Relaxed structures from a DFT study of cyclo[CCH(O)CHCCHCH] adsorbed on W(110)

They can include metastable forms and reference structures, such as a clean host or a free molecule. Learned potentials proposed many of the starting structures, and made any amorphous part.

A slab (C6H4OW64), relaxed in rev-vdW-DF2 with the first 32 atoms held:
75
Lattice="10.9878 0 0 -3.6626 10.3594 0 0 0 22.5" pbc="T T F"
W 0 0 6
W 2.747 0 6
W 5.494 0 6
W 8.241 0 6
W -0.916 2.59 6
W 1.831 2.59 6
W 4.578 2.59 6
W 7.325 2.59 6
W -1.831 5.18 6
W 0.916 5.18 6
W 3.663 5.18 6
W 6.41 5.18 6
W -2.747 7.769 6
W 0 7.769 6
W 2.747 7.769 6
W 5.494 7.769 6
W 0.916 1.295 8.243
W 3.663 1.295 8.243
W 6.41 1.295 8.243
W 9.156 1.295 8.243
W 0 3.885 8.243
W 2.747 3.885 8.243
W 5.494 3.885 8.243
W 8.241 3.885 8.243
W -0.916 6.475 8.243
W 1.831 6.475 8.243
W 4.578 6.475 8.243
W 7.325 6.475 8.243
W -1.831 9.064 8.243
W 0.916 9.064 8.243
W 3.663 9.064 8.243
W 6.41 9.064 8.243
W 0.014 0.005 10.484
W 8.277 0.014 10.473
W 1.828 2.586 10.492
W 4.582 2.582 10.483
W 7.323 2.596 10.488
W 10.066 2.599 10.498
W 0.886 5.163 10.467
W 3.642 5.159 10.46
W 6.406 5.188 10.495
W 9.139 5.19 10.491
W 2.736 7.74 10.461
W 0.006 7.759 10.494
W 5.492 7.786 10.533
W 8.222 7.782 10.525
W 1.848 10.348 10.49
W -0.905 10.351 10.494
W 0.924 1.304 12.645
W 2.746 3.869 12.631
W 3.683 1.302 12.665
W 6.415 1.321 12.657
W 9.165 1.345 12.65
W -0.007 3.911 12.651
W 5.492 3.866 12.655
W 8.222 3.922 12.662
W 1.83 6.444 12.702
W 4.55 6.374 12.673
W -0.917 6.497 12.65
W -1.773 9.103 12.658
W 0.909 9.109 12.679
W 3.66 9.085 12.665
W 7.329 6.492 12.752
W 6.456 9.188 12.83
C 3.161 7.311 14.243
O 6.776 7.727 14.341
C 5.024 9.246 14.44
C 2.665 8.666 14.578
C 4.475 6.847 14.805
C 3.678 9.708 14.777
H 1.61 8.819 14.918
C 5.469 7.937 15.076
H 7.074 0.34 15.174
H 4.435 5.999 15.5
H 5.769 8.038 16.134

A slab (C6H4OW64), relaxed in rev-vdW-DF2 with the first 32 atoms held:
75
Lattice="10.9878 0 0 -3.6626 10.3594 0 0 0 22.5" pbc="T T F"
W 0 0 6
W 2.747 0 6
W 5.494 0 6
W 8.241 0 6
W -0.916 2.59 6
W 1.831 2.59 6
W 4.578 2.59 6
W 7.325 2.59 6
W -1.831 5.18 6
W 0.916 5.18 6
W 3.663 5.18 6
W 6.41 5.18 6
W -2.747 7.769 6
W 0 7.769 6
W 2.747 7.769 6
W 5.494 7.769 6
W 0.916 1.295 8.243
W 3.663 1.295 8.243
W 6.41 1.295 8.243
W 9.156 1.295 8.243
W 0 3.885 8.243
W 2.747 3.885 8.243
W 5.494 3.885 8.243
W 8.241 3.885 8.243
W -0.916 6.475 8.243
W 1.831 6.475 8.243
W 4.578 6.475 8.243
W 7.325 6.475 8.243
W -1.831 9.064 8.243
W 0.916 9.064 8.243
W 3.663 9.064 8.243
W 6.41 9.064 8.243
W -0.002 0.007 10.492
W 2.719 0.023 10.498
W -0.892 2.598 10.519
W 1.826 2.605 10.507
W 4.588 2.579 10.502
W 7.322 2.568 10.475
W -1.8 5.178 10.477
W 0.942 5.193 10.469
W 3.678 5.173 10.493
W 6.43 5.163 10.498
W -0.008 7.774 10.491
W 2.749 7.769 10.492
W 5.498 7.761 10.482
W 8.239 7.772 10.483
W 1.797 10.346 10.464
W 4.551 10.347 10.462
W 9.119 1.203 12.636
W -0.905 6.511 12.628
W 1.844 6.483 12.647
W 7.344 6.498 12.646
W 3.651 9.041 12.628
W 6.401 9.043 12.642
W 0.901 9.083 12.648
W 6.387 1.25 12.719
W 3.647 1.315 12.656
W 2.777 3.917 12.65
W 5.492 3.92 12.68
W 8.245 3.877 12.713
W 4.597 6.471 12.66
W -1.853 9.093 12.651
W 0.04 4 12.765
W 0.888 1.298 12.905
C 7.693 1.948 14.309
C -1.192 3.65 14.447
O 0.368 1.759 14.687
C 7.382 3.338 14.726
C 8.964 1.35 14.806
C 8.515 4.218 14.892
H 6.384 3.58 15.134
C 10.09 2.306 15.153
H 8.417 5.224 15.315
H 8.881 0.426 15.392
H -0.76 2.481 16.236

A slab (C6H4OW64), relaxed in rev-vdW-DF2 with the first 32 atoms held:
75
Lattice="10.9878 0 0 -3.6626 10.3594 0 0 0 22.5" pbc="T T F"
W 0 0 6
W 2.747 0 6
W 5.494 0 6
W 8.241 0 6
W -0.916 2.59 6
W 1.831 2.59 6
W 4.578 2.59 6
W 7.325 2.59 6
W -1.831 5.18 6
W 0.916 5.18 6
W 3.663 5.18 6
W 6.41 5.18 6
W -2.747 7.769 6
W 0 7.769 6
W 2.747 7.769 6
W 5.494 7.769 6
W 0.916 1.295 8.243
W 3.663 1.295 8.243
W 6.41 1.295 8.243
W 9.156 1.295 8.243
W 0 3.885 8.243
W 2.747 3.885 8.243
W 5.494 3.885 8.243
W 8.241 3.885 8.243
W -0.916 6.475 8.243
W 1.831 6.475 8.243
W 4.578 6.475 8.243
W 7.325 6.475 8.243
W -1.831 9.064 8.243
W 0.916 9.064 8.243
W 3.663 9.064 8.243
W 6.41 9.064 8.243
W 2.743 -0.001 10.479
W 5.489 0.002 10.494
W 8.235 0 10.486
W 10.983 0.001 10.495
W 1.823 2.593 10.496
W 4.563 2.599 10.498
W 7.307 2.578 10.482
W 10.043 2.571 10.478
W 0.912 5.207 10.489
W 3.653 5.19 10.508
W 6.405 5.178 10.497
W 9.142 5.178 10.488
W -2.729 7.758 10.502
W 0.022 7.769 10.491
W 2.777 7.787 10.46
W 5.506 7.769 10.492
W 6.419 1.304 12.648
W 0.003 3.907 12.594
W -1.828 9.079 12.645
W 0.916 9.075 12.638
W 3.674 9.072 12.638
W 6.412 9.065 12.648
W 0.961 1.262 12.674
W 3.632 1.306 12.663
W 9.147 1.325 12.716
W 2.734 3.84 12.716
W 5.457 3.883 12.672
W 8.16 3.897 12.712
W 1.881 6.52 12.728
W 4.583 6.477 12.672
W 7.306 6.509 12.677
W -0.92 6.448 12.805
O -0.355 2.146 14.098
C 9.457 4.31 14.324
C 0.746 5.765 14.373
C 0.948 4.278 14.53
C -0.349 3.498 14.881
C -1.634 5.671 14.909
C -0.41 6.396 15.004
H 1.869 3.962 15.063
H 8.437 5.989 15.418
H -0.34 7.381 15.468
H -0.467 3.185 15.933

A slab (C6H4OW64), relaxed in rev-vdW-DF2 with the first 32 atoms held:
75
Lattice="10.9878 0 0 -3.6626 10.3594 0 0 0 22.5" pbc="T T F"
W 0 0 6
W 2.747 0 6
W 5.494 0 6
W 8.241 0 6
W -0.916 2.59 6
W 1.831 2.59 6
W 4.578 2.59 6
W 7.325 2.59 6
W -1.831 5.18 6
W 0.916 5.18 6
W 3.663 5.18 6
W 6.41 5.18 6
W -2.747 7.769 6
W 0 7.769 6
W 2.747 7.769 6
W 5.494 7.769 6
W 0.916 1.295 8.243
W 3.663 1.295 8.243
W 6.41 1.295 8.243
W 9.156 1.295 8.243
W 0 3.885 8.243
W 2.747 3.885 8.243
W 5.494 3.885 8.243
W 8.241 3.885 8.243
W -0.916 6.475 8.243
W 1.831 6.475 8.243
W 4.578 6.475 8.243
W 7.325 6.475 8.243
W -1.831 9.064 8.243
W 0.916 9.064 8.243
W 3.663 9.064 8.243
W 6.41 9.064 8.243
W 8.237 0.008 10.492
W -0.914 2.592 10.489
W 1.82 2.598 10.489
W 4.61 2.622 10.468
W 7.323 2.6 10.495
W -1.821 5.174 10.494
W 0.932 5.17 10.489
W 3.673 5.172 10.506
W 6.432 5.195 10.486
W -0.014 7.755 10.476
W 2.739 7.779 10.493
W 5.49 7.774 10.489
W 8.238 7.766 10.49
W -0.93 10.326 10.471
W -3.662 10.356 10.503
W 1.832 10.356 10.499
W 3.608 1.307 12.513
W 0.02 3.881 12.648
W -0.907 6.465 12.634
W 4.59 6.504 12.634
W 7.349 6.488 12.648
W 0.844 1.264 12.699
W 9.16 1.299 12.658
W 5.53 3.898 12.739
W 8.225 3.878 12.658
W 1.848 6.471 12.655
W 3.671 9.067 12.67
W 6.41 9.066 12.66
W 6.389 1.279 12.755
W 2.784 3.928 12.751
W 0.945 8.982 12.767
W -1.788 9.12 12.756
C 2.386 0.408 14.188
C 4.998 1.151 14.312
O 4.252 3.546 14.374
C 2.674 1.784 14.565
C -0.346 9.652 14.621
C 1.065 10.099 14.741
H 1.871 2.453 14.925
C 4.103 2.198 14.969
H -0.677 8.928 15.378
H 1.657 9.645 15.546
H 4.273 2.333 16.056

A slab (C6H4OW64), relaxed in rev-vdW-DF2 with the first 32 atoms held:
75
Lattice="10.9878 0 0 -3.6626 10.3594 0 0 0 22.5" pbc="T T F"
W 0 0 6
W 2.747 0 6
W 5.494 0 6
W 8.241 0 6
W -0.916 2.59 6
W 1.831 2.59 6
W 4.578 2.59 6
W 7.325 2.59 6
W -1.831 5.18 6
W 0.916 5.18 6
W 3.663 5.18 6
W 6.41 5.18 6
W -2.747 7.769 6
W 0 7.769 6
W 2.747 7.769 6
W 5.494 7.769 6
W 0.916 1.295 8.243
W 3.663 1.295 8.243
W 6.41 1.295 8.243
W 9.156 1.295 8.243
W 0 3.885 8.243
W 2.747 3.885 8.243
W 5.494 3.885 8.243
W 8.241 3.885 8.243
W -0.916 6.475 8.243
W 1.831 6.475 8.243
W 4.578 6.475 8.243
W 7.325 6.475 8.243
W -1.831 9.064 8.243
W 0.916 9.064 8.243
W 3.663 9.064 8.243
W 6.41 9.064 8.243
W 5.53 0.011 10.46
W 8.264 0.007 10.468
W 1.835 2.58 10.476
W 4.577 2.595 10.471
W 7.33 2.604 10.489
W 10.073 2.583 10.491
W 0.889 5.163 10.463
W 3.66 5.197 10.493
W 6.396 5.198 10.495
W 9.143 5.176 10.489
W 0.001 7.746 10.506
W -2.74 7.764 10.511
W 2.738 7.78 10.539
W 5.48 7.781 10.516
W -0.902 10.341 10.49
W -3.65 10.353 10.486
W 3.664 1.325 12.632
W 6.445 1.352 12.61
W 2.723 3.811 12.622
W -0.031 3.86 12.623
W 5.464 3.91 12.645
W 0.92 1.262 12.652
W 9.165 1.283 12.651
W 8.25 3.911 12.655
W 1.785 6.295 12.691
W 7.305 6.482 12.656
W -1.846 9.033 12.701
W 6.432 9.07 12.667
W 0.969 9.193 12.712
W -0.861 6.517 12.774
W 4.549 6.46 12.753
W 3.708 9.14 12.768
O 3.041 6.435 14.321
C -0.287 8.114 14.262
C 2.376 8.778 14.416
C 0.632 6.943 14.59
C 0.021 9.406 14.858
C 1.409 9.754 14.905
C 2.118 7.395 14.957
H -0.738 10.121 15.194
H 5.366 0.393 15.256
H 0.265 6.249 15.365
H 2.287 7.294 16.046
